Relaxed point defects in CuGa5O8 (F-43m)

Each is one defect in a periodic cell, named by the atoms that it adds and removes. Nearby atoms may have rearranged, and its site needn't be the most stable one. Unless it was free, the lattice is the bulk crystal's, which may come from another functional.

One interstitial H atom (Cu4Ga20HO32, net moment 1 μB), relaxed in r2SCAN with the lattice free:
57
Lattice="0.0492 0.0492 -8.3445 8.3445 -0.0492 -0.0492 8.4429 -8.3445 -8.3445" pbc="T T T"
O 11.635 -7.36 -15.712
Ga 13.71 -7.275 -15.646
O 15.673 -7.205 -15.578
O 13.787 -7.198 -13.75
O 7.301 -5.29 -13.675
Ga 7.413 -7.248 -13.59
O 9.455 -7.36 -13.532
Cu 12.713 -8.272 -12.453
Cu 8.441 -4.15 -12.537
O 7.616 -7.418 -11.6
O 5.174 -4.976 -11.6
Ga 9.521 -7.275 -11.456
H 13.659 -7.326 -11.507
Ga 11.528 -5.228 -11.479
Ga 5.317 -3.07 -11.456
O 11.417 -7.198 -11.38
O 9.588 -5.312 -11.387
O 7.279 -3.003 -11.387
Ga 14.601 -6.384 -10.566
Ga 10.476 -2.116 -10.47
O 9.588 -7.205 -9.494
O 11.443 -5.34 -9.521
O 5.386 -3.003 -9.494
O 7.252 -1.149 -9.521
Ga 11.528 -7.297 -9.409
Ga 9.469 -5.265 -9.447
O 7.404 -5.187 -9.369
Ga 7.326 -3.122 -9.447
Ga 5.294 -1.064 -9.409
O 9.369 -3.222 -9.344
O 3.23 -0.968 -9.318
O 13.518 -7.467 -9.207
Cu 12.581 -4.199 -8.381
Cu 8.392 -0.01 -8.381
O 9.369 -5.162 -7.404
O 7.429 -3.222 -7.404
O 5.182 -1.006 -7.367
Ga 7.326 -5.265 -7.304
Ga 9.469 -3.122 -7.304
Ga 3.154 -1.044 -7.254
O 13.731 -5.361 -7.234
O 11.414 -3.038 -7.22
O 9.553 -1.177 -7.22
Ga 10.476 -6.288 -6.297
Ga 6.304 -2.116 -6.297
O 9.553 -3.038 -5.359
O 3.104 -1.093 -5.275
Ga 5.294 -5.228 -5.245
O 11.574 -5.186 -5.199
O 5.182 -3.185 -5.187
Ga 3.154 -3.072 -5.226
Ga 1.125 -1.044 -5.226
O 7.406 -1.017 -5.199
O 11.536 -3.235 -3.246
O 9.357 -1.055 -3.246
Ga 7.315 -1.113 -3.135
O 5.344 -1.223 -3.035

One interstitial He atom (Cu6Ga30HeO48, net moment 0.5 μB), relaxed in r2SCAN with the lattice free:
85
Lattice="4.1419 -8.335 -4.1786 -4.1948 -4.1939 -8.358 4.1761 8.3345 -4.1429" pbc="T T T"
O 2.967 -1.177 -13.664
Ga 1.032 -9.405 -13.58
Ga 3.05 -3.121 -13.589
O 0.934 -7.37 -13.485
O 3.144 -5.158 -13.49
O 5.097 -3.206 -13.482
O 0.956 0.97 -13.446
Cu -0.056 -4.198 -12.488
Ga -1.112 -9.425 -11.46
O 0.935 -9.312 -11.536
O -0.97 -7.355 -11.523
O 3.162 -3.201 -11.543
O 0.944 -0.99 -11.542
Ga 1.048 1.061 -11.451
Ga 1.031 -7.264 -11.422
Ga 3.067 -5.241 -11.435
Ga 5.204 -3.093 -11.447
Ga -1.096 -1.076 -11.438
O 5.288 -1.141 -11.357
O 3 1.14 -11.361
O 1.124 3.013 -11.362
O 2.976 -7.186 -11.35
O 1.126 -5.312 -11.343
O -1.168 -3.017 -11.345
Ga -2.063 -6.207 -10.379
Ga 2.059 -2.088 -10.431
O 1.133 -7.171 -9.471
O 3.008 -5.309 -9.489
O -3.025 -3.012 -9.473
O 5.281 -3.017 -9.497
O 7.149 -1.159 -9.486
O -1.167 -1.137 -9.492
O 1.113 1.124 -9.505
O 2.952 2.967 -9.51
Ga 3.076 -7.254 -9.401
Ga 1.072 -5.225 -9.394
Ga -1.079 -3.073 -9.396
Ga 5.206 -1.072 -9.412
Ga 3.06 1.032 -9.419
Ga 1.017 3.072 -9.42
O -0.968 -5.112 -9.293
O 0.961 -3.185 -9.3
O 3.169 -0.981 -9.311
O 5.117 0.97 -9.302
Cu -0.067 -8.368 -8.412
Cu 4.045 4.047 -8.446
Cu 4.148 -4.161 -8.31
Cu -0.025 -0.009 -8.302
O 3.17 -7.349 -7.358
O 0.955 -5.132 -7.356
O -0.987 -3.19 -7.357
O 5.12 -0.966 -7.363
O 3.177 0.97 -7.367
O 0.956 3.188 -7.37
Ga -1.102 -5.246 -7.291
Ga 1.055 -3.091 -7.251
Ga 3.085 -1.064 -7.256
Ga 5.226 1.075 -7.262
O 5.294 -5.308 -7.172
O 3.004 -3.007 -7.172
O 1.142 -1.143 -7.174
O 7.177 1.156 -7.176
O 5.301 3.012 -7.182
O 2.998 5.313 -7.188
Ga 6.227 -2.076 -6.251
Ga 2.074 2.089 -6.254
Ga 2.066 -6.239 -6.242
Ga -2.094 -2.079 -6.243
O 1.132 -3.013 -5.318
O 3.008 -1.14 -5.311
O 5.299 1.149 -5.312
Ga 3.088 -3.081 -5.224
Ga 1.067 -1.055 -5.226
Ga 5.221 3.096 -5.227
Ga 3.086 5.235 -5.232
O 3.181 -5.119 -5.129
O -0.973 -0.964 -5.131
O 0.972 0.986 -5.13
O 3.188 3.203 -5.133
Cu 4.117 -8.347 -4.236
He 0.988 -3.148 -3.158
O 0.985 -0.919 -3.167
O 3.188 5.151 -3.186
Ga -1.084 -1.063 -3.105
Ga 1.075 1.082 -3.066

One interstitial F atom (Cu8FGa40O64, net moment 1.1 μB), relaxed in r2SCAN with the lattice free:
113
Lattice="0.0023 -8.3395 -8.3395 -8.3395 -8.3395 0.0023 -16.6766 -16.6767 -16.6767" pbc="T T T"
O -19.876 -28.198 -21.85
Ga -21.917 -28.128 -21.929
Ga -17.735 -23.951 -21.924
O -15.705 -24.045 -21.826
Cu -16.68 -20.867 -20.848
O -21.838 -28.198 -19.888
O -17.643 -24.039 -19.864
Ga -19.78 -28.089 -19.791
O -19.683 -26.153 -19.695
Ga -15.653 -23.919 -19.745
O -15.523 -21.967 -19.672
Ga -22.918 -27.105 -18.771
Ga -18.73 -22.917 -18.742
O -15.523 -23.847 -17.792
O -11.35 -19.688 -17.829
O -21.805 -25.991 -17.652
Ga -21.912 -23.951 -17.747
O -19.852 -24.039 -17.655
Ga -15.575 -21.906 -17.731
Ga -17.719 -19.762 -17.731
Ga -11.424 -17.76 -17.749
O -17.624 -21.811 -17.636
O -15.676 -19.863 -17.628
Cu -20.836 -20.867 -16.692
O -21.814 -24.045 -15.717
Ga -19.733 -23.919 -15.665
O -15.676 -21.803 -15.688
O -17.616 -19.863 -15.688
O -11.518 -17.661 -15.719
Ga -17.719 -21.906 -15.587
Ga -15.578 -19.765 -15.59
Ga -13.555 -17.742 -15.616
O -17.78 -23.847 -15.535
O -19.66 -21.967 -15.535
O -13.63 -19.686 -15.511
O -15.499 -17.817 -15.511
Ga -22.936 -22.942 -14.606
Ga -18.761 -18.765 -14.59
O -11.364 -15.551 -13.788
Ga -13.555 -19.791 -13.567
O -15.499 -19.686 -13.642
O -13.636 -17.823 -13.648
Ga -15.605 -17.742 -13.567
Ga -9.402 -15.622 -13.574
O -9.49 -13.677 -13.64
Ga -11.435 -13.589 -13.574
O -17.643 -17.652 -13.477
O -13.483 -13.499 -13.495
Cu -12.548 -16.735 -12.56
Cu -8.339 -12.526 -12.514
O -9.134 -15.735 -11.56
O -11.548 -13.321 -11.56
O -15.707 -17.661 -11.53
F -11.45 -15.637 -11.462
O -5.135 -11.554 -11.533
O -17.817 -19.688 -11.362
O -11.364 -17.963 -11.376
Ga -17.737 -17.76 -11.436
O -13.776 -15.551 -11.376
O -7.162 -13.664 -11.364
Ga -13.562 -13.589 -11.447
Ga -10.416 -14.603 -10.428
Ga -6.257 -10.444 -10.429
O -9.49 -17.815 -9.502
O -13.629 -13.677 -9.502
O -9.48 -9.498 -9.492
Ga -11.435 -17.749 -9.414
Ga -13.562 -15.622 -9.414
Ga -7.263 -13.599 -9.424
Ga -9.412 -11.449 -9.424
O -9.312 -13.498 -9.323
O -7.367 -11.554 -9.322
O -5.144 -9.331 -9.326
O -11.548 -15.735 -9.146
Cu -16.683 -16.684 -8.353
Cu -12.502 -12.526 -8.351
O -7.367 -13.497 -7.379
O -9.31 -11.554 -7.379
Ga -9.412 -13.599 -7.275
Ga -7.266 -11.453 -7.278
Ga -5.24 -9.427 -7.276
O -3.2 -9.349 -7.346
O -5.162 -7.386 -7.346
O -11.352 -13.664 -7.174
O -5.325 -11.377 -7.202
O -7.19 -9.512 -7.202
Ga -3.103 -7.29 -7.237
O -1.138 -7.2 -7.176
Ga -10.418 -10.444 -6.269
Ga -6.241 -6.269 -6.253
O -7.19 -11.377 -5.337
O -5.324 -9.511 -5.336
Ga -7.264 -9.427 -5.252
O -3.006 -7.193 -5.302
O -1.141 -5.328 -5.326
Ga -11.427 -13.585 -5.245
O -9.314 -9.331 -5.156
O -7.334 -7.386 -5.174
O -11.521 -11.554 -5.147
O -5.128 -5.151 -5.14
Cu -4.191 -8.378 -4.203
O -7.334 -9.349 -3.211
O -3.175 -5.153 -3.187
Ga -9.404 -9.41 -3.108
Ga -7.225 -7.29 -3.115
Ga -5.236 -5.245 -3.099
Ga -3.056 -3.163 -3.068
O -5.29 -7.193 -3.018
O -1.104 -3.033 -2.995
O -5.314 -5.328 -1.153
O -7.164 -7.2 -1.15
O -2.983 -3.033 -1.115
Cu -8.342 -8.349 -0.012

One interstitial Zn atom (Cu8Ga40O64Zn), relaxed in r2SCAN with the lattice free:
113
Lattice="-8.3876 8.3476 -0.0028 0.001 -8.3493 8.3533 -16.7536 16.7113 16.7173" pbc="T T T"
Cu -8.378 8.3 0.035
O -9.532 9.471 1.171
O -2.996 1.159 3.046
O -7.182 5.269 3.073
O -5.139 3.166 3.221
O -9.092 7.532 3.376
Zn -8.362 4.166 4.163
Ga -5.22 3.059 5.245
O -11.567 11.519 5.168
O -13.519 13.448 5.163
O -1.116 -3.086 5.304
O -5.319 1.102 5.308
O -7.223 3.007 5.292
Ga -9.387 7.266 5.284
O -2.987 -1.206 5.369
Ga -14.619 14.561 6.297
O -2.981 -3.061 7.22
O -7.197 1.111 7.184
O -5.337 2.971 7.178
O -9.498 7.134 7.201
Ga -5.234 1.025 7.281
Ga -7.281 3.056 7.29
Ga -9.427 5.193 7.285
Ga -11.453 7.244 7.313
O -5.133 -1.004 7.392
O -9.331 3.155 7.368
O -7.388 5.092 7.375
O -11.566 9.297 7.392
Cu -8.429 8.358 8.363
Cu -12.612 12.521 8.375
O -7.386 3.159 9.319
O -9.341 5.111 9.332
O -11.555 7.356 9.339
O -13.513 9.291 9.327
Ga -5.213 -1.103 9.442
Ga -9.438 3.062 9.422
Ga -11.463 9.43 9.432
Ga -15.703 13.556 9.436
O -2.999 -5.35 9.52
O -5.293 -3.056 9.539
O -13.768 13.647 9.536
O -15.64 15.518 9.522
O -7.166 -1.209 9.551
Ga -14.636 10.411 10.435
Ga -10.442 6.239 10.461
O -5.271 -1.193 11.4
O -9.503 3.008 11.372
O -11.371 9.513 11.388
O -15.648 13.647 11.394
Ga -5.205 -3.141 11.481
Ga -7.168 -1.053 11.545
Ga -9.38 1.093 11.498
Ga -11.453 3.093 11.467
Ga -11.495 11.445 11.472
Ga -13.748 13.479 11.505
Ga -15.702 15.595 11.474
O -7.302 0.999 11.582
O -11.556 5.118 11.576
O -13.567 11.486 11.578
O -17.728 15.712 11.58
Cu -8.39 4.114 12.599
Cu -12.483 8.352 12.567
O -15.76 15.706 13.522
O -7.312 -1.016 13.575
O -9.312 0.978 13.561
Ga -11.461 5.209 13.645
Ga -15.647 9.401 13.638
Ga -13.628 11.408 13.637
O -13.569 13.463 13.568
Ga -17.826 15.608 13.633
O -19.956 19.851 13.552
O -11.388 7.159 13.721
O -13.698 9.469 13.707
O -15.57 11.34 13.71
O -17.898 13.663 13.707
Ga -10.425 2.071 14.643
Ga -18.856 18.742 14.649
Ga -23.027 22.937 14.645
O -11.375 5.285 15.583
Ga -13.626 9.398 15.649
O -15.575 9.469 15.581
O -13.703 11.338 15.576
Ga -17.793 13.549 15.639
O -17.898 15.524 15.576
Ga -11.481 7.235 15.666
O -13.567 7.348 15.718
Ga -15.653 11.414 15.652
O -17.695 11.497 15.727
O -15.699 13.465 15.724
O -19.963 17.666 15.738
Cu -20.924 20.824 16.705
O -17.527 13.353 17.546
O -20.168 15.829 17.581
Ga -13.733 7.266 17.718
O -13.564 9.331 17.698
O -15.71 11.498 17.714
Ga -17.812 11.463 17.783
Ga -19.876 17.781 17.776
Ga -23.96 21.861 17.764
O -11.374 3.027 17.884
O -17.894 9.523 17.903
Cu -17.794 15.062 18.35
Ga -23.009 18.757 18.808
Ga -19.763 15.157 19.457
O -13.728 7.144 19.736
Ga -17.816 9.415 19.838
O -17.874 11.402 19.785
O -15.761 9.308 19.935
O -20.16 13.359 20.073
Cu -20.898 16.665 20.883
O -17.709 9.31 21.874
Ga -19.895 13.524 22.029
Ga -24.038 17.727 21.962

One interstitial Co atom (CoCu8Ga40O64, net moment 3 μB), relaxed in r2SCAN with the lattice free:
113
Lattice="-8.333 8.3559 0.019 8.3331 0.019 8.3559 -16.6355 16.7043 -16.7043" pbc="T T T"
O -17.797 17.921 -15.609
O -19.692 19.814 -15.634
O -13.646 15.574 -13.673
Ga -17.694 17.837 -13.658
O -17.797 19.789 -13.742
Ga -19.739 19.888 -13.661
Ga -13.561 13.626 -13.574
O -15.696 17.703 -13.524
O -19.835 21.883 -13.504
Cu -12.443 16.668 -12.488
O -13.441 13.514 -11.565
Ga -15.599 17.779 -11.466
O -13.646 17.853 -11.395
O -15.513 19.721 -11.35
Ga -19.717 21.966 -11.445
O -19.604 23.909 -11.355
O -17.774 22.021 -11.347
Ga -14.551 14.645 -10.466
O -11.335 13.691 -9.512
O -9.44 15.545 -9.485
O -15.512 17.814 -9.509
O -13.656 19.707 -9.511
Ga -9.4 13.59 -9.41
Ga -11.384 15.643 -9.431
Ga -13.561 17.753 -9.446
Ga -15.656 19.722 -9.379
O -9.335 11.511 -9.315
O -13.441 15.745 -9.335
O -11.501 17.703 -9.348
O -15.813 21.684 -9.129
Cu -12.479 12.531 -8.351
O -11.513 15.77 -7.378
O -13.445 17.696 -7.374
Ga -11.406 17.859 -7.353
Ga -9.415 11.44 -7.261
O -7.365 11.51 -7.331
O -9.335 13.494 -7.331
Ga -7.323 13.577 -7.186
O -13.622 13.719 -7.206
O -7.18 15.549 -7.186
O -15.471 15.58 -7.184
Ga -13.533 15.664 -7.249
O -13.656 22.065 -7.153
Ga -6.242 10.435 -6.256
Ga -10.42 14.634 -6.268
O -11.299 17.97 -5.416
O -5.307 7.191 -5.261
O -9.487 11.365 -5.318
O -7.179 13.707 -5.279
O -7.361 9.364 -5.185
O -11.486 13.497 -5.187
Ga -7.266 15.664 -5.244
O -9.322 15.786 -5.162
O -13.445 19.929 -5.142
Cu -12.353 16.874 -4.32
Cu -8.358 12.506 -4.149
O -7.42 7.512 -3.333
O -7.362 15.769 -3.215
O -9.322 17.716 -3.231
O -11.513 19.932 -3.216
Ga -7.301 9.445 -3.11
Ga -5.199 11.448 -3.129
Ga -11.391 13.563 -3.135
O -9.479 13.746 -3.05
Ga -9.44 15.691 -3.137
Co -5.402 7.166 -2.986
O -3.113 7.204 -3.024
O -5.307 9.441 -3.012
O -7.138 11.383 -3.044
Ga -10.399 10.442 -2.097
Ga -2.087 10.466 -2.099
O -2.971 5.351 -1.172
O -5.289 11.405 -1.184
O -9.479 15.604 -1.192
O -7.176 9.557 -1.15
Ga -7.247 11.491 -1.092
Ga -9.366 13.651 -1.096
Ga -3.058 7.333 -1.028
O -3.153 9.385 -0.962
Ga -5.225 9.486 -1.016
O -9.292 11.598 -1.001
O -7.341 13.548 -0.994
O -5.001 7.556 -0.838
Cu -4.255 4.274 -0.095
Cu -0.025 8.348 0.029
Cu -8.302 8.381 0.006
O -0.959 5.199 0.938
O -7.356 11.605 0.949
Ga -1.082 3.166 1.014
O -3.172 7.396 1.014
O -5.148 9.379 1.025
Ga -5.252 7.339 1.126
Ga -3.094 9.444 1.097
Ga -7.247 13.647 1.063
O -1.154 9.516 1.17
O -3.024 11.386 1.168
Ga 2.05 2.118 2.061
Ga -2.066 6.296 2.093
O 1.157 5.348 2.979
O -3.024 9.513 3.042
Ga 1.032 7.308 3.09
Ga -1.077 9.435 3.119
Ga -3.094 11.457 3.11
Ga -5.225 13.57 3.068
O -0.988 7.395 3.187
O -5.148 11.529 3.175
Cu 0.031 4.193 4.154
O 3.332 5.037 4.979
Ga 3.081 3.072 5.196
O -0.988 9.367 5.159
O -3.172 11.54 5.158
Ga -1 7.269 5.285
Ga 2.519 5.582 6.972

One interstitial Ni atom (Cu8Ga40NiO64, net moment 0.1 μB), relaxed in r2SCAN with the lattice free:
113
Lattice="-0.0002 8.3301 8.3302 8.4065 8.3212 0.0089 16.7807 16.6571 -16.6574" pbc="T T T"
Ga 23.089 22.909 -14.577
Ga 19.928 21.855 -13.589
Ga 24.096 26.026 -13.541
Cu 20.923 24.846 -12.361
O 20.275 21.695 -11.635
O 15.824 17.623 -11.524
Ga 17.891 17.75 -11.439
O 17.978 19.69 -11.363
O 13.816 15.483 -11.328
Ga 19.717 23.353 -10.868
Ni 17.639 22.937 -10.454
Ga 23.088 27.062 -10.424
O 11.419 11.377 -9.459
O 17.951 17.831 -9.491
Ga 17.857 19.771 -9.405
Ga 19.928 26.074 -9.37
Ga 13.82 15.613 -9.325
O 13.618 17.663 -9.307
O 15.737 19.821 -9.307
Ga 23.935 30.145 -9.33
O 17.557 21.653 -9.169
O 20.274 24.12 -9.209
Cu 20.924 29.063 -8.247
Ga 11.534 15.558 -7.291
O 13.618 15.671 -7.326
Ga 13.672 17.725 -7.256
Ga 15.709 19.739 -7.254
O 17.738 19.823 -7.338
O 15.737 21.792 -7.335
Ga 17.856 21.89 -7.286
O 20.03 25.959 -7.347
O 11.419 13.614 -7.222
O 15.618 17.797 -7.185
O 13.755 19.664 -7.179
O 17.978 23.848 -7.205
Ga 10.438 10.412 -6.257
Ga 18.921 27.055 -6.239
O 11.437 15.473 -5.351
Ga 11.498 13.525 -5.28
O 13.742 17.801 -5.316
O 15.618 19.67 -5.313
O 17.951 21.977 -5.345
Ga 17.89 23.924 -5.265
O 7.311 7.346 -5.192
O 9.324 9.326 -5.171
Ga 15.694 17.73 -5.245
Ga 13.672 19.741 -5.24
O 13.618 21.792 -5.178
O 11.592 11.492 -5.138
O 13.54 13.42 -5.134
O 15.824 24.01 -5.138
O 17.78 25.953 -5.138
O 20.03 28.162 -5.144
Cu 8.461 12.452 -4.229
Cu 12.469 16.709 -4.224
Ga 7.105 7.329 -3.174
O 7.311 9.347 -3.191
O 11.572 13.44 -3.202
O 13.619 19.811 -3.186
O 17.799 24.017 -3.201
Ga 5.184 5.222 -3.095
Ga 9.402 9.417 -3.09
Ga 11.485 11.404 -3.106
Ga 11.534 19.776 -3.072
Ga 13.82 21.81 -3.129
Ga 15.783 23.907 -3.091
O 5.213 7.181 -3.026
O 9.534 11.329 -2.992
O 11.437 17.836 -2.988
O 15.721 21.955 -3.012
Ga 10.477 14.569 -2.084
Ga 14.666 18.735 -2.029
O 3.022 3.008 -1.168
O 7.119 7.156 -1.175
O 13.831 21.972 -1.157
O 5.242 5.295 -1.14
Ga 5.184 7.25 -1.067
Ga 7.36 13.542 -1.057
O 15.721 23.828 -1.14
Ga 9.475 11.387 -1.037
O 9.386 13.44 -0.955
O 11.572 15.688 -0.955
Ga 11.498 17.766 -1.039
O 7.423 11.496 -0.941
O 13.54 17.619 -0.935
Cu 8.462 16.715 0.033
Cu 12.7 20.821 -0.004
O 5.14 7.351 0.99
O 9.383 11.487 0.998
O 7.423 13.426 0.989
O 11.592 17.624 0.993
O 3.022 5.324 1.147
Ga 5.267 9.358 1.106
Ga 7.319 11.383 1.103
Ga 9.475 13.522 1.097
Ga 11.485 15.591 1.081
O 7.234 9.428 1.167
O 5.359 11.296 1.189
O 9.534 15.477 1.156
Ga 14.665 22.844 2.08
O 1.171 5.294 3.025
O 2.995 7.177 3.024
O 5.327 9.406 3.079
O 7.234 11.319 3.058
Ga 5.267 11.379 3.127
Ga 9.402 15.575 3.067
Cu 8.382 12.576 4.28
O 9.089 15.871 4.944
O 5.14 11.495 5.135
O 2.995 9.461 5.308
O 7.12 13.66 5.33
O 1.17 9.459 7.191
Cu 8.381 16.535 8.241
